Relaxed crystal structures

CaAlF5 (Cm), relaxed in PBE:
{"group": "Cm", "cell": {"a": 10.093, "b": 3.694, "c": 5.573, "beta": 111.79}, "sites": [["Ca", "2a", 0.071, 0.5, 0.478], ["Al", "2a", -0.0304, 0, -0.0249], ["F", "2a", -0.0203, 0.5, -0.0134], ["F", "2a", 0.139, 0, 0.2594], ["F", "2a", 0.8988, 0, 0.2289], ["F", "2a", 0.0595, 0, 0.745], ["F", "2a", 0.8003, 0, 0.7223]]}

CaSO4 (Fmm2), relaxed in r2SCAN:
{"group": "Fmm2", "cell": {"a": 7.002, "b": 20.976, "c": 6.193}, "sites": [["Ca", "4a", 0, 0, 0.649], ["Ca", "8c", 0, 0.1674, 0.3526], ["S", "4a", 0, 0, 0.1535], ["S", "8c", 0, 0.1658, 0.8509], ["O", "8d", 0.1701, 0, 0.0119], ["O", "8c", 0, 0.0564, 0.297], ["O", "16e", 0.1707, 0.1642, 0.9916], ["O", "8c", 0, 0.1111, 0.7003], ["O", "8c", 0, 0.2244, 0.7169]]}

Ca2AlF7 (Cc), relaxed in PBE:
{"group": "Cc", "cell": {"a": 7.089, "b": 9.533, "c": 7.812, "beta": 102.43}, "sites": [["Ca", "4a", 0.015, -0.0243, 0.495], ["Ca", "4a", 1.0196, 0.3452, 0.2562], ["Al", "4a", 0.0325, 0.3069, 0.7515], ["F", "4a", 0.0316, 0.1122, 0.2659], ["F", "4a", 0.9593, 0.284, 0.9632], ["F", "4a", 0.1187, 0.3077, 0.5507], ["F", "4a", 0.2149, 0.1705, 0.8293], ["F", "4a", 0.8626, 0.1623, 0.6789], ["F", "4a", 0.1902, 0.4528, 0.8506], ["F", "4a", 0.858, 0.4455, 0.662]]}

CaAlF5 (C2221), relaxed in PBE:
{"group": "C222_1", "cell": {"a": 5.332, "b": 14.169, "c": 4.826}, "sites": [["Ca", "4b", 0, 0.1729, 0.25], ["Al", "4b", 0, 0.4099, 0.25], ["F", "4a", 0.376, 0, 0], ["F", "8c", 0.1372, 0.3131, 0.4697], ["F", "8c", 0.2166, 0.0942, 0.5585]]}

CaAlF5 (C2221), relaxed in r2SCAN:
{"group": "C222_1", "cell": {"a": 5.255, "b": 13.912, "c": 4.768}, "sites": [["Ca", "4b", 0, 0.1718, 0.25], ["Al", "4b", 0, 0.4098, 0.25], ["F", "4a", 0.3753, 0, 0], ["F", "8c", 0.1339, 0.3128, 0.4725], ["F", "8c", 0.214, 0.0932, 0.5629]]}

CaAlF5 (C2221), relaxed in PBE:
{"group": "C222_1", "cell": {"a": 5.908, "b": 13.912, "c": 4.953}, "sites": [["Ca", "4b", 0, 0.8004, 0.25], ["Al", "4b", 0, 0.4112, 0.25], ["F", "4a", 0.3951, 0, 0], ["F", "8c", 0.1353, 0.3114, 0.4597], ["F", "8c", 0.2429, 0.098, 0.5632]]}
